Relaxed structures: Ia-3 Sc2O3(110) on P213 OsSi(110)

1 cell of Sc2O3(110) on 2 of OsSi(110), with [1-11] along [1-11]; the film is strained by −3.6% and −3.6% in the plane and +3.3% along its normal. The learned potential PET-MAD placed the film on the substrate, for up to three pairs of terminations. DFT then relaxed up to 6 Å on each side of the interface, with the rest of the substrate held and the rest of the film rigid, and the same atoms of each slab alone.

The interface (72 O, 56 Os, 48 Sc and 56 Si atoms), relaxed in r2SCAN+rVV10:
232
Lattice="4.7442 6.7093 0 -4.7442 6.7093 0 0 0 57.6" pbc="T T F"
Si -1.882 3.384 6.758
Si -1.882 10.093 6.758
Os 0.561 2.669 7.32
Os 0.562 9.379 7.32
Si -2.835 7.383 7.385
Si 1.909 7.383 7.385
Os -2.848 5.117 8.133
Os 1.896 5.117 8.133
Os -0.517 6.879 8.094
Os 4.227 6.879 8.094
Si -0.392 4.556 8.718
Si -0.392 11.265 8.718
Os -1.793 2.534 8.996
Os -1.793 9.243 8.996
Si 0.427 1.802 9.536
Si 0.427 8.512 9.536
Si -1.938 6.692 10
Si 2.807 6.692 10
Si -2.763 3.993 10.615
Si 1.981 3.993 10.615
Os 0.571 5.882 10.598
Os 0.571 12.591 10.598
Os -0.579 3.368 11.444
Os -0.579 10.077 11.444
Os -2.947 8.392 11.456
Os 1.797 8.392 11.456
Si -0.409 1.099 12.266
Os -1.778 5.872 12.266
Os 2.966 5.872 12.266
Si -0.409 7.808 12.266
Si 0.409 5.032 12.844
Si 0.409 11.741 12.844
Si -1.963 3.355 13.365
Si -1.963 10.064 13.365
Os 0.594 2.515 13.943
Si -2.781 7.287 13.943
Si 1.963 7.287 13.943
Os 0.594 9.224 13.943
Os -2.966 5.032 14.781
Os 1.778 5.032 14.781
Os -0.594 6.709 14.783
Os 4.15 6.709 14.783
Os -1.778 2.517 15.621
Si -0.409 4.454 15.621
Os -1.778 9.226 15.621
Si -0.409 11.163 15.621
Si 0.409 1.677 16.199
Si 0.409 8.387 16.199
Si -1.963 6.709 16.72
Si 2.781 6.709 16.72
Si -2.781 3.933 17.298
Si 1.963 3.933 17.298
Os -4.15 5.869 17.298
Os 0.594 5.869 17.298
Os -0.594 3.355 18.138
Os -2.966 8.387 18.135
Os 1.778 8.387 18.135
Os -0.594 10.064 18.138
Si -0.409 1.099 18.975
Os -1.778 5.872 18.975
Os 2.966 5.872 18.975
Si -0.409 7.808 18.975
Si 0.409 5.032 19.553
Si 0.409 11.741 19.553
Si -1.963 3.355 20.075
Si -1.963 10.064 20.075
Os 0.594 2.515 20.653
Si -2.781 7.287 20.653
Si 1.963 7.287 20.653
Os 0.594 9.224 20.653
Os -2.966 5.032 21.49
Os 1.778 5.032 21.49
Os -0.594 6.709 21.492
Os 4.15 6.709 21.492
Os -1.778 2.517 22.33
Si -0.409 4.454 22.33
Os -1.778 9.226 22.33
Si -0.409 11.163 22.33
Si 0.409 1.677 22.908
Si 0.409 8.387 22.908
Si -1.963 6.709 23.429
Si 2.781 6.709 23.429
Si -2.781 3.933 24.007
Si 1.963 3.933 24.007
Os -4.15 5.869 24.007
Os 0.594 5.869 24.007
Os -0.549 3.357 24.813
Os -2.952 8.373 24.817
Os 1.798 8.379 24.826
Os -0.559 10.066 24.838
Os -1.805 5.841 25.649
Si -0.408 1.073 25.685
Os 2.921 5.842 25.713
Si -0.379 7.79 25.728
Si 0.414 5.053 26.341
Si 0.421 11.757 26.33
Si -1.979 3.446 26.648
Si -2.035 10.222 26.623
Os 0.689 2.465 27.319
Os 0.729 9.137 27.383
Si -2.801 7.185 27.455
Si 1.962 7.173 27.592
Os -0.549 6.673 28.141
Os 4.219 6.607 28.221
Os -2.916 4.923 28.287
Os 1.794 4.924 28.341
Os -1.625 9.216 28.66
Os -1.674 2.485 28.76
Si -0.592 4.596 29.236
Si -0.267 11.181 29.302
Si 0.31 1.627 29.491
Si 0.122 8.097 29.829
Sc -2.248 6.635 30.543
O 1.571 4.83 30.669
O 1.553 8.152 30.783
Sc 2.805 6.388 30.905
O -3.561 8.363 30.903
O -0.982 4.985 30.975
Sc -2.221 3.346 31.108
Sc -2.007 9.885 31.053
O -0.557 11.407 31.094
O -0.833 8.032 31.363
Sc 0.373 4.648 32.491
O -2.933 6.39 32.602
O -0.891 2.9 32.679
O 1.232 10.077 32.704
O 3.869 6.824 32.794
Sc 0.597 1.489 32.87
O 1.363 6.321 32.915
Sc 0.587 8.152 32.851
O 1.799 3.243 32.973
Sc 0.257 11.804 33.03
Sc -2.058 3.403 34.329
O -0.651 4.998 34.325
O -0.855 8.15 34.259
Sc -2.073 6.509 34.541
Sc 2.653 6.516 34.542
O -1.168 11.408 34.499
O 1.754 8.35 34.661
O -3.502 8.034 34.829
O -3.327 4.924 34.897
Sc -2.126 9.666 34.857
Sc 0.289 7.984 36.09
O -1.24 3.079 36.222
O 1.421 6.217 36.242
O 3.981 6.755 36.204
Sc -0.088 4.849 36.359
Sc -0.023 11.559 36.36
O 1.416 3.48 36.478
O -1.241 6.612 36.498
O -0.76 9.656 36.518
Sc 0.29 1.714 36.632
O -3.319 4.797 37.824
Sc 2.618 6.741 37.89
O 1.236 8.343 37.918
O -3.003 8.052 38.09
Sc -2.086 3.171 38.158
Sc -2.086 9.882 38.158
O -1.167 11.71 38.225
O -0.663 4.71 38.397
Sc -2.046 6.311 38.424
O -0.852 1.547 38.491
Sc 0.283 11.338 39.682
O 1.332 3.395 39.798
O 1.815 6.441 39.816
O -0.845 9.571 39.836
Sc 0.594 1.491 39.956
Sc 0.657 8.203 39.955
O -3.408 6.298 40.112
O -0.849 6.836 40.073
O 1.811 9.973 40.093
Sc 0.285 5.068 40.225
O -0.85 1.441 41.42
Sc -2.048 10.096 41.483
O -0.67 11.699 41.509
O -1.164 4.693 41.683
Sc -2.086 6.524 41.751
Sc 2.658 6.527 41.751
O -3.006 8.359 41.821
O 1.243 8.061 41.993
Sc 2.619 9.666 42.019
O 1.422 4.905 42.083
Sc 0.29 1.274 43.278
O -3.324 6.217 43.43
O -0.763 6.755 43.392
O -1.24 9.789 43.41
Sc -0.023 4.85 43.547
Sc -0.088 11.558 43.547
O -0.759 2.947 43.706
O 3.503 6.612 43.685
O 1.416 10.189 43.666
Sc 0.29 8.423 43.82
O 1.426 4.797 45.012
Sc -2.126 6.741 45.078
O -3.508 8.343 45.106
Sc -2.086 3.172 45.345
O 1.741 8.052 45.278
Sc -2.086 9.88 45.346
O -1.167 5 45.413
Sc 2.698 6.311 45.612
O -0.663 11.419 45.585
O -0.852 8.257 45.679
Sc 0.305 4.625 46.846
O -0.844 2.856 46.996
O -2.949 6.424 46.977
O 1.322 10.104 46.963
Sc 0.653 1.492 47.1
Sc 0.599 8.186 47.124
O 1.828 3.258 47.293
O 1.347 6.292 47.293
O 3.897 6.83 47.257
Sc 0.272 11.786 47.367
Sc -2.062 3.367 48.621
O -0.697 4.99 48.62
O -0.88 8.144 48.601
Sc -2.112 6.522 48.931
O -1.172 11.404 48.882
Sc 2.642 6.55 49.018
O 1.72 8.358 48.959
O -3.56 8.057 49.121
O -3.327 4.887 49.238
Sc -2.145 9.668 49.291
Sc 0.192 7.91 50.355
O -1.271 3.102 50.518
O 1.333 6.229 50.474
Sc -0.034 11.523 50.549
Sc -0.09 4.86 50.556
O 4.066 6.675 50.727
Sc 0.133 1.789 50.763
O 1.349 3.391 50.814
O -1.291 6.54 50.794
O -0.547 9.673 50.893

The strained slab of Ia-3 Sc2O3(110) alone (72 O and 48 Sc atoms), relaxed in r2SCAN+rVV10:
120
Lattice="4.7442 6.7093 0 -4.7442 6.7093 0 0 0 33.6" pbc="T T F"
O 1.523 4.781 6.7
O 2.094 8.085 6.846
O -3.408 8.32 6.783
O -1.27 5.001 6.877
Sc -2.057 6.846 6.923
Sc -2.036 9.937 7.101
Sc -2.099 3.199 7.158
Sc 2.718 6.276 7.311
O -0.777 8.245 7.307
O -0.629 11.431 7.285
Sc 0.298 4.689 8.33
O -0.807 2.934 8.639
O 1.37 10.116 8.646
O -2.871 6.465 8.687
Sc 0.641 8.208 8.729
Sc 0.689 1.528 8.753
O 1.837 3.294 8.924
O 1.372 6.321 8.895
O 3.951 6.871 8.948
Sc 0.291 11.81 9.047
O -0.791 8.175 10.226
Sc -1.989 3.428 10.333
O -0.614 5.027 10.309
O -1.129 11.427 10.509
Sc -2.03 6.551 10.594
Sc 2.7 6.553 10.579
O 1.794 8.381 10.63
O -3.456 8.091 10.812
Sc -2.082 9.686 10.836
O -3.269 4.921 10.908
Sc 0.341 8.011 12.085
O -1.188 3.106 12.217
O 1.472 6.244 12.237
O 4.032 6.782 12.199
Sc -0.036 4.876 12.354
Sc 0.029 11.586 12.355
O 1.467 3.507 12.473
O -1.19 6.639 12.493
O -0.708 9.683 12.513
Sc 0.342 1.741 12.627
O -3.267 4.824 13.82
Sc 2.669 6.768 13.886
O 1.288 8.37 13.914
O -2.952 8.079 14.085
Sc -2.034 3.198 14.153
Sc -2.035 9.909 14.153
O -1.116 11.737 14.22
O -0.612 4.737 14.393
Sc -1.994 6.338 14.419
O -0.801 1.574 14.486
Sc 0.334 11.365 15.678
O 1.384 3.422 15.793
O 1.867 6.468 15.812
O -0.793 9.598 15.831
Sc 0.645 1.518 15.951
Sc 0.709 8.23 15.951
O -3.357 6.324 16.107
O -0.797 6.862 16.068
O 1.862 10 16.089
Sc 0.336 5.095 16.22
O -0.799 1.468 17.415
Sc -1.996 10.123 17.478
O -0.619 11.726 17.504
O -1.112 4.72 17.678
Sc -2.035 6.551 17.746
Sc 2.709 6.554 17.747
O -2.955 8.386 17.817
Sc -2.074 2.983 18.014
O 1.294 8.088 17.989
O 1.473 4.932 18.078
Sc 0.341 1.301 19.273
O -3.272 6.244 19.425
O -0.712 6.782 19.387
O -1.188 9.816 19.405
Sc 0.029 4.877 19.543
Sc -0.036 11.585 19.542
O -0.708 2.974 19.701
O 3.555 6.639 19.681
O 1.467 10.216 19.661
Sc 0.342 8.45 19.815
O 1.477 4.824 21.008
Sc -2.075 6.768 21.073
O -3.456 8.37 21.102
Sc -2.035 3.199 21.341
O 1.793 8.079 21.273
Sc -2.034 9.907 21.341
O -1.116 5.027 21.408
Sc 2.75 6.338 21.607
O -0.612 11.446 21.58
O -0.801 8.283 21.674
Sc 0.356 4.652 22.841
O -0.792 2.883 22.992
O -2.898 6.451 22.972
O 1.373 10.131 22.958
Sc 0.705 1.519 23.096
Sc 0.65 8.213 23.119
O 1.879 3.285 23.288
O 1.399 6.319 23.288
O 3.948 6.857 23.252
Sc 0.323 11.813 23.363
Sc -2.01 3.394 24.616
O -0.645 5.017 24.615
O -0.829 8.171 24.596
Sc -2.061 6.549 24.927
O -1.121 11.431 24.877
Sc 2.693 6.577 25.013
O 1.771 8.385 24.954
O -3.508 8.084 25.117
O -3.276 4.914 25.234
Sc -2.093 9.695 25.287
Sc 0.243 7.937 26.35
O -1.22 3.129 26.513
O 1.384 6.255 26.469
Sc 0.017 11.55 26.544
Sc -0.038 4.887 26.551
O 4.117 6.702 26.722
Sc 0.184 1.816 26.758
O 1.4 3.417 26.809
O -1.24 6.566 26.789
O -0.496 9.7 26.888

The interface (72 O, 56 Os, 48 Sc and 56 Si atoms), relaxed in r2SCAN+rVV10:
232
Lattice="4.7442 6.7093 0 -4.7442 6.7093 0 0 0 57.6" pbc="T T F"
Si -1.882 3.384 6.676
Si -1.882 10.093 6.676
Os 0.561 2.669 7.238
Os 0.562 9.379 7.238
Si -2.835 7.383 7.303
Si 1.909 7.383 7.303
Os -0.517 6.879 8.012
Os 4.227 6.879 8.012
Os -2.848 5.117 8.051
Os 1.896 5.117 8.051
Si -0.392 4.556 8.636
Si -0.392 11.265 8.636
Os -1.793 2.534 8.914
Os -1.793 9.243 8.914
Si 0.427 1.802 9.453
Si 0.427 8.512 9.453
Si -1.938 6.692 9.918
Si 2.807 6.692 9.918
Si -2.763 3.993 10.533
Si 1.981 3.993 10.533
Os 0.571 5.882 10.516
Os 0.571 12.591 10.516
Os -0.579 3.368 11.362
Os -2.947 8.392 11.374
Os 1.797 8.392 11.374
Os -0.579 10.077 11.362
Si -0.409 1.099 12.184
Os -1.778 5.872 12.184
Os 2.966 5.872 12.184
Si -0.409 7.808 12.184
Si 0.409 5.032 12.762
Si 0.409 11.741 12.762
Si -1.963 3.355 13.283
Si -1.963 10.064 13.283
Os 0.594 2.515 13.861
Si -2.781 7.287 13.861
Si 1.963 7.287 13.861
Os 0.594 9.224 13.861
Os -2.966 5.032 14.699
Os 1.778 5.032 14.699
Os -0.594 6.709 14.701
Os 4.15 6.709 14.701
Os -1.778 2.517 15.539
Si -0.409 4.454 15.539
Os -1.778 9.226 15.539
Si -0.409 11.163 15.539
Si 0.409 1.677 16.117
Si 0.409 8.387 16.117
Si -1.963 6.709 16.638
Si 2.781 6.709 16.638
Si -2.781 3.933 17.216
Si 1.963 3.933 17.216
Os -4.15 5.869 17.216
Os 0.594 5.869 17.216
Os -0.594 3.355 18.056
Os -2.966 8.387 18.053
Os 1.778 8.387 18.053
Os -0.594 10.064 18.056
Si -0.409 1.099 18.893
Os -1.778 5.872 18.893
Os 2.966 5.872 18.893
Si -0.409 7.808 18.893
Si 0.409 5.032 19.471
Si 0.409 11.741 19.471
Si -1.963 3.355 19.992
Si -1.963 10.064 19.992
Os 0.594 2.515 20.571
Si -2.781 7.287 20.571
Si 1.963 7.287 20.571
Os 0.594 9.224 20.571
Os -2.966 5.032 21.408
Os 1.778 5.032 21.408
Os -0.594 6.709 21.41
Os 4.15 6.709 21.41
Os -1.778 2.517 22.248
Si -0.409 4.454 22.248
Os -1.778 9.226 22.248
Si -0.409 11.163 22.248
Si 0.409 1.677 22.826
Si 0.409 8.387 22.826
Si -1.963 6.709 23.347
Si 2.781 6.709 23.347
Si -2.781 3.933 23.925
Si 1.963 3.933 23.925
Os -4.15 5.869 23.925
Os 0.594 5.869 23.925
Os -0.548 3.342 24.724
Os -2.93 8.367 24.725
Os 1.766 8.389 24.779
Os -0.586 10.076 24.793
Si -0.378 1.053 25.576
Os -1.798 5.835 25.589
Os 2.93 5.87 25.581
Si -0.423 7.784 25.662
Si 0.438 5 26.23
Si 0.386 11.794 26.235
Si -2.111 3.409 26.447
Si -1.912 9.98 26.735
Os 0.682 2.438 27.182
Si 1.942 7.162 27.394
Os 0.554 9.16 27.407
Si -2.812 7.154 27.48
Os -2.886 4.86 28.11
Os -0.519 6.584 28.089
Os 4.218 6.672 28.058
Os 1.867 4.883 28.172
Os -1.647 2.507 28.525
Os -1.933 8.959 28.948
Si -0.41 11.163 28.999
Si -0.369 4.475 29.105
Si 0.483 1.605 29.5
Si 0.492 8.065 29.557
Sc 3.256 6.515 30.742
O -0.744 8.524 30.741
Sc -1.69 6.578 30.761
O 1.626 7.955 30.847
O -0.331 11.349 30.753
Sc -1.784 2.964 30.93
O -0.707 4.689 30.911
O -0.287 1.546 31.153
Sc -2.067 10.188 31.301
O 1.891 5.286 31.44
O -3.066 6.455 32.325
Sc 0.45 8.456 32.585
O 1.852 10.048 32.594
Sc 0.469 4.945 32.741
O -0.552 6.728 32.735
Sc 0.417 11.59 32.748
O 1.263 3.052 32.752
O 3.814 6.401 33.016
Sc 0.424 1.251 33.08
O -0.838 9.944 33.09
Sc -1.93 6.319 34.249
O -0.815 4.584 34.435
O 1.747 5.109 34.428
O 1.266 8.128 34.427
Sc -2.279 9.916 34.563
Sc 2.443 9.922 34.591
O -0.813 1.832 34.687
O -3.477 4.978 34.681
O -2.977 7.982 34.711
Sc 2.82 6.758 34.814
O -0.809 9.854 36.013
Sc 0.383 5.088 36.079
O -0.999 6.691 36.107
Sc 0.423 1.52 36.346
O 4.25 6.4 36.279
Sc 0.424 8.228 36.346
O 1.342 3.348 36.413
O 1.846 9.767 36.586
Sc 0.463 11.368 36.612
O 1.657 6.604 36.679
Sc -1.952 9.686 37.871
O -0.903 1.743 37.986
O -0.42 4.789 38.005
O -3.08 7.919 38.024
Sc 3.103 6.549 38.144
Sc -1.578 6.551 38.144
O -3.084 5.183 38.261
O -0.424 8.321 38.282
O -0.899 11.355 38.3
Sc -1.95 3.416 38.414
O 1.659 6.498 39.608
Sc 0.462 1.734 39.672
O 1.839 3.338 39.697
Sc 0.423 4.875 39.94
O 1.346 9.75 39.871
Sc 0.423 11.581 39.94
O 4.247 6.707 40.01
O -0.993 6.409 40.182
Sc 0.384 8.014 40.208
O -0.813 3.253 40.271
Sc 2.799 6.332 41.466
O -2.998 5.103 41.58
O -3.475 8.136 41.599
O -0.814 11.274 41.618
Sc -2.258 3.198 41.736
Sc -2.323 9.906 41.735
O 1.268 4.96 41.874
O 1.75 8.004 41.894
O -0.819 8.537 41.854
Sc -1.945 6.771 42.009
O -0.809 3.144 43.201
O 3.745 6.691 43.295
Sc 0.383 11.798 43.267
Sc 0.424 1.519 43.534
O -0.494 6.4 43.467
Sc 0.423 8.23 43.534
O 1.342 10.058 43.601
O 1.846 3.058 43.774
Sc 0.463 4.659 43.8
O -3.087 6.604 43.867
Sc -1.952 2.977 45.059
O 1.665 7.919 45.212
O -0.903 8.452 45.174
O -0.42 11.498 45.193
Sc -1.641 6.549 45.332
Sc 3.167 6.551 45.332
O 1.66 5.183 45.45
O -0.424 1.611 45.47
O -0.899 4.645 45.488
Sc -1.95 10.125 45.602
O -3.086 6.51 46.776
Sc 0.47 8.448 46.844
O 1.844 10.041 46.873
O 1.345 3.047 47.054
Sc 0.434 4.87 47.099
Sc 0.418 11.586 47.089
O -0.484 6.707 47.173
Sc 0.381 1.292 47.344
O 3.749 6.404 47.376
O -0.818 9.961 47.462
Sc -1.895 6.331 48.636
O -0.817 4.556 48.732
O 1.764 5.105 48.783
O 1.298 8.129 48.755
Sc 2.447 9.897 48.923
O -0.803 1.782 49.041
O -3.48 4.971 48.995
O -2.974 8.021 49.036
Sc -2.249 9.931 48.963
Sc 2.839 6.734 49.348
Sc 0.418 5.146 50.366
O -0.983 6.693 50.407
O -0.835 9.882 50.392
Sc 0.492 1.516 50.523
Sc 0.426 8.193 50.57
O 1.06 3.338 50.824
O 4.4 6.429 50.812
Sc 0.445 11.289 50.755
O 1.801 9.819 50.892
O 1.608 6.636 50.975

The strained slab of Ia-3 Sc2O3(110) alone (72 O and 48 Sc atoms), relaxed in r2SCAN+rVV10:
120
Lattice="4.7442 6.7093 0 -4.7442 6.7093 0 0 0 33.6" pbc="T T F"
O -1.141 8.449 6.708
Sc -1.831 2.906 6.831
O 1.702 8.016 6.786
O -0.393 11.58 6.798
O -1.016 4.732 6.879
Sc 3.157 6.544 7.03
O -0.425 1.602 7.084
O 1.728 5.185 7.135
Sc -1.646 6.596 7.055
Sc -1.884 10.206 7.247
Sc 0.457 8.452 8.315
O -3.099 6.516 8.361
O 1.869 10.059 8.481
O 1.334 3.05 8.644
Sc 0.411 4.854 8.578
O -0.513 6.712 8.717
Sc 0.425 11.596 8.667
Sc 0.38 1.327 8.979
O 3.756 6.414 8.977
O -0.811 9.983 8.997
Sc -1.956 6.327 10.231
O -0.839 4.575 10.347
O 1.71 5.118 10.305
O 1.225 8.148 10.31
Sc -2.287 9.932 10.476
Sc 2.402 9.915 10.497
O -0.842 1.844 10.601
O -3.485 4.986 10.624
O -3.005 8.011 10.641
Sc 2.754 6.784 10.752
O -0.834 9.862 11.926
Sc 0.359 5.097 11.991
O -1.023 6.699 12.02
O 4.226 6.409 12.191
Sc 0.399 1.529 12.259
O 1.318 3.357 12.326
Sc 0.4 8.237 12.259
O 1.822 9.776 12.498
Sc 0.439 11.377 12.525
O 1.633 6.613 12.592
Sc -1.976 9.695 13.784
O -0.927 1.751 13.899
O -0.444 4.797 13.918
O -3.104 7.928 13.937
Sc -1.602 6.56 14.057
Sc 3.079 6.557 14.057
O -3.108 5.192 14.174
O -0.448 8.329 14.195
O -0.923 11.363 14.213
Sc -1.975 3.425 14.326
O 1.635 6.506 15.521
Sc 0.438 1.743 15.584
O 1.815 3.346 15.61
O 1.322 9.759 15.784
Sc 0.398 4.883 15.852
O 4.223 6.715 15.923
Sc 0.399 11.59 15.852
O -1.017 6.417 16.095
Sc 0.36 8.022 16.12
O -0.837 3.261 16.184
Sc 2.775 6.34 17.379
O -3.022 5.111 17.493
O -3.499 8.145 17.511
O -0.838 11.283 17.531
Sc -2.347 9.915 17.648
Sc 2.462 9.916 17.649
O 1.244 4.968 17.787
O 1.726 8.013 17.807
O -0.843 8.546 17.767
Sc -1.969 6.78 17.921
O -0.834 3.153 19.114
O 3.721 6.699 19.208
Sc 0.359 11.806 19.179
Sc 0.4 1.527 19.447
O -0.518 6.409 19.379
Sc 0.399 8.238 19.447
O 1.318 10.066 19.514
O 1.822 3.067 19.686
Sc 0.439 4.668 19.713
O -3.111 6.613 19.78
Sc -1.976 2.986 20.971
O 1.64 7.928 21.125
O -0.927 8.461 21.087
O -0.444 11.507 21.106
Sc -1.665 6.557 21.245
Sc 3.142 6.56 21.245
O -0.448 1.62 21.383
O -0.923 4.654 21.401
O 1.636 5.192 21.362
Sc -1.975 10.134 21.514
O -3.111 6.519 22.689
Sc 0.446 8.457 22.757
O 1.82 10.05 22.786
O 1.321 3.055 22.967
Sc 0.41 4.879 23.012
Sc 0.394 11.594 23.002
O -0.508 6.715 23.086
Sc 0.357 1.301 23.257
O 3.725 6.413 23.288
O -0.842 9.97 23.374
Sc -1.919 6.339 24.549
O -0.841 4.565 24.645
O 1.74 5.113 24.695
O 1.274 8.138 24.668
Sc 2.422 9.905 24.835
O -3.505 4.979 24.908
O -2.998 8.03 24.948
Sc -2.273 9.94 24.876
O -0.827 1.791 24.954
Sc 2.815 6.743 25.261
Sc 0.394 5.155 26.279
O -1.007 6.701 26.32
O -0.859 9.89 26.304
Sc 0.468 1.525 26.435
Sc 0.402 8.202 26.483
O 1.036 3.347 26.736
O 4.375 6.437 26.724
Sc 0.421 11.297 26.668
O 1.777 9.828 26.805
O 1.584 6.644 26.887
